Relaxed structures from a DFT study of Pt on Ge's site in Ge (Fd-3m); at the measured lattice

They can include metastable forms, forms that only their symmetry keeps from distorting, and reference structures, such as a clean host or a free molecule. Many lattices were held, and may come from another functional. Learned potentials proposed many of the starting structures, and made any amorphous part.

A supercell with the defect (215 Ge and 1 Pt atoms, charge -2), relaxed in r2SCAN:
216
Lattice="-16.9712 0.0001 0 -0.0001 16.9732 0 0 0 -16.9735" pbc="T T T"
Ge -16.279 12.008 -16.508
Ge -2.124 9.191 -16.406
Ge -16.271 0.704 -16.266
Ge -10.602 0.712 -16.263
Ge -4.955 0.716 -16.261
Ge -13.438 3.53 -16.262
Ge -7.791 3.523 -16.263
Ge -2.121 3.541 -16.262
Ge -4.992 6.323 -16.258
Ge -16.257 6.369 -16.257
Ge -10.598 6.36 -16.261
Ge -13.428 9.171 -16.264
Ge -7.773 9.195 -16.262
Ge -10.611 12.016 -16.266
Ge -4.946 12.03 -16.257
Ge -7.785 14.849 -16.262
Ge -13.402 14.885 -16.268
Ge -2.144 14.859 -16.264
Ge -14.905 10.631 -14.958
Ge -0.685 13.382 -14.958
Ge -0.763 7.796 -14.913
Ge -3.519 10.552 -14.913
Ge -12.024 13.437 -14.855
Ge -14.85 16.263 -14.855
Ge -12.028 2.114 -14.848
Ge -6.366 2.126 -14.843
Ge -0.706 2.124 -14.846
Ge -14.859 4.942 -14.846
Ge -9.188 4.948 -14.843
Ge -3.541 4.949 -14.842
Ge -12.006 7.781 -14.843
Ge -6.366 7.774 -14.842
Ge -9.19 10.609 -14.846
Ge -6.373 13.427 -14.847
Ge -9.201 16.26 -14.848
Ge -3.534 16.281 -14.843
Ge -16.288 9.199 -13.51
Ge -13.468 12.004 -13.48
Ge -2.116 11.999 -13.51
Ge -16.283 14.819 -13.481
Ge -13.445 0.702 -13.428
Ge -7.779 0.698 -13.436
Ge -2.124 0.716 -13.422
Ge -16.267 3.531 -13.419
Ge -10.616 3.535 -13.436
Ge -4.948 3.533 -13.424
Ge -13.443 6.367 -13.441
Ge -7.781 6.367 -13.424
Ge -2.108 6.366 -13.448
Ge -10.598 9.192 -13.422
Ge -4.949 9.207 -13.448
Ge -7.784 12.02 -13.419
Ge -10.612 14.842 -13.428
Ge -4.948 14.844 -13.441
Ge -14.873 7.802 -12.061
Ge -0.708 10.607 -12.062
Ge -3.513 13.414 -12.061
Ge -14.854 2.113 -12.009
Ge -9.194 2.12 -12.027
Ge -3.534 2.128 -12.004
Ge -12.03 4.954 -12.023
Ge -6.356 4.959 -12.014
Ge -0.718 4.953 -12.018
Ge -9.187 7.781 -12.004
Ge -3.533 7.782 -12.043
Ge -12.04 10.611 -12.039
Ge -6.362 10.597 -12.018
Ge -14.861 13.426 -12.05
Ge -9.201 13.433 -12.009
Ge -0.704 16.248 -12.039
Ge -12.029 16.258 -12.022
Ge -6.361 16.257 -12.023
Ge -16.269 0.689 -10.605
Ge -10.611 0.703 -10.611
Ge -4.95 0.698 -10.602
Ge -13.442 3.538 -10.602
Ge -7.779 3.536 -10.611
Ge -2.119 3.544 -10.594
Ge -16.269 6.379 -10.62
Ge -10.616 6.365 -10.602
Ge -4.937 6.377 -10.607
Ge -13.454 9.195 -10.62
Ge -7.771 9.196 -10.594
Ge -2.117 9.198 -10.627
Ge -16.274 12.013 -10.625
Ge -10.625 12.018 -10.605
Ge -4.936 12.018 -10.62
Ge -13.45 14.837 -10.621
Ge -7.777 14.845 -10.603
Ge -2.121 14.833 -10.62
Ge -12.023 2.12 -9.196
Ge -6.363 2.123 -9.194
Ge -0.71 2.121 -9.195
Ge -14.854 4.967 -9.202
Ge -9.191 4.952 -9.194
Ge -3.529 4.968 -9.184
Ge -12.036 7.785 -9.201
Ge -6.347 7.786 -9.184
Ge -0.706 7.795 -9.195
Ge -14.863 10.608 -9.194
Ge -9.193 10.605 -9.195
Ge -3.52 10.61 -9.195
Ge -12.042 13.43 -9.193
Ge -6.348 13.433 -9.202
Ge -0.707 13.424 -9.194
Ge -14.857 16.245 -9.193
Ge -9.194 16.264 -9.196
Ge -3.531 16.251 -9.202
Ge -13.441 0.695 -7.79
Ge -7.78 0.706 -7.778
Ge -2.119 0.701 -7.793
Ge -10.608 3.535 -7.778
Ge -4.948 3.545 -7.783
Ge -16.267 3.55 -7.785
Ge -13.447 6.375 -7.774
Ge -7.77 6.367 -7.783
Ge -2.117 6.384 -7.761
Ge -16.27 9.199 -7.76
Ge -10.613 9.197 -7.792
Ge -4.93 9.198 -7.761
Ge -13.454 12.018 -7.765
Ge -7.764 12.02 -7.786
Ge -2.116 12.017 -7.76
Ge -16.269 14.834 -7.765
Ge -10.619 14.846 -7.79
Ge -4.94 14.84 -7.775
Ge -14.852 2.123 -6.386
Ge -9.192 2.122 -6.362
Ge -3.532 2.123 -6.382
Ge -12.023 4.957 -6.372
Ge -6.354 4.961 -6.362
Ge -0.699 4.968 -6.352
Ge -9.191 7.783 -6.382
Ge -12.022 10.597 -6.37
Ge -6.347 10.616 -6.352
Ge -9.191 13.435 -6.386
Ge -12.032 16.256 -6.37
Ge -6.358 16.264 -6.372
Ge -0.718 16.266 -6.371
Ge -14.849 7.786 -6.347
Ge -3.508 7.807 -6.32
Ge -0.704 10.612 -6.328
Ge -14.877 13.41 -6.324
Ge -3.529 13.438 -6.346
Ge -16.267 0.713 -4.968
Ge -10.615 0.699 -4.956
Ge -4.948 0.716 -4.961
Ge -13.438 3.529 -4.967
Ge -7.773 3.542 -4.952
Ge -2.122 3.537 -4.958
Ge -10.598 6.367 -4.961
Ge -7.778 9.194 -4.958
Ge -10.602 12.02 -4.968
Ge -7.786 14.849 -4.967
Ge -16.273 6.392 -4.911
Ge -4.942 6.373 -4.94
Ge -13.436 9.207 -4.939
Ge -2.099 9.217 -4.867
Ge -16.282 12.004 -4.866
Ge -4.923 12.014 -4.911
Ge -13.444 14.843 -4.946
Ge -2.109 14.852 -4.939
Ge -12.02 2.125 -3.544
Ge -6.359 2.127 -3.541
Ge -0.707 2.123 -3.543
Ge -14.841 4.942 -3.545
Ge -9.188 4.956 -3.541
Ge -3.521 4.956 -3.533
Ge -12.013 7.773 -3.548
Ge -6.359 7.794 -3.533
Ge -14.863 10.555 -3.474
Ge -9.192 10.608 -3.543
Ge -12.007 13.433 -3.547
Ge -6.373 13.446 -3.545
Ge -0.76 13.424 -3.474
Ge -14.854 16.28 -3.547
Ge -9.19 16.267 -3.544
Ge -3.542 16.274 -3.548
Ge -0.654 7.836 -3.435
Ge -3.48 10.661 -3.435
Ge -13.435 0.711 -2.127
Ge -7.794 0.724 -2.125
Ge -2.124 0.706 -2.124
Ge -16.267 3.538 -2.123
Ge -10.59 3.52 -2.125
Ge -4.949 3.54 -2.121
Ge -13.376 6.302 -2.132
Ge -7.774 6.366 -2.121
Ge -2.125 6.379 -2.111
Ge -10.608 9.191 -2.124
Ge -4.936 9.19 -2.111
Ge -13.429 12.028 -2.139
Ge -7.777 12.019 -2.122
Ge -16.259 14.858 -2.139
Ge -10.604 14.852 -2.127
Ge -5.014 14.911 -2.132
Ge -16.191 9.195 -1.917
Ge -2.12 12.096 -1.917
Pt -0.736 10.58 -0.755
Ge -14.853 2.121 -0.709
Ge -9.197 2.118 -0.703
Ge -3.533 2.126 -0.707
Ge -11.985 4.916 -0.703
Ge -6.389 4.926 -0.704
Ge -0.703 4.96 -0.705
Ge -14.758 7.687 -0.711
Ge -3.59 7.725 -0.681
Ge -9.188 7.783 -0.707
Ge -12.028 10.607 -0.712
Ge -6.354 10.613 -0.705
Ge -9.194 13.435 -0.709
Ge -14.794 13.493 -0.729
Ge -3.629 13.529 -0.711
Ge -12.003 16.284 -0.712
Ge -6.399 16.302 -0.703
Ge -0.709 16.259 -0.712
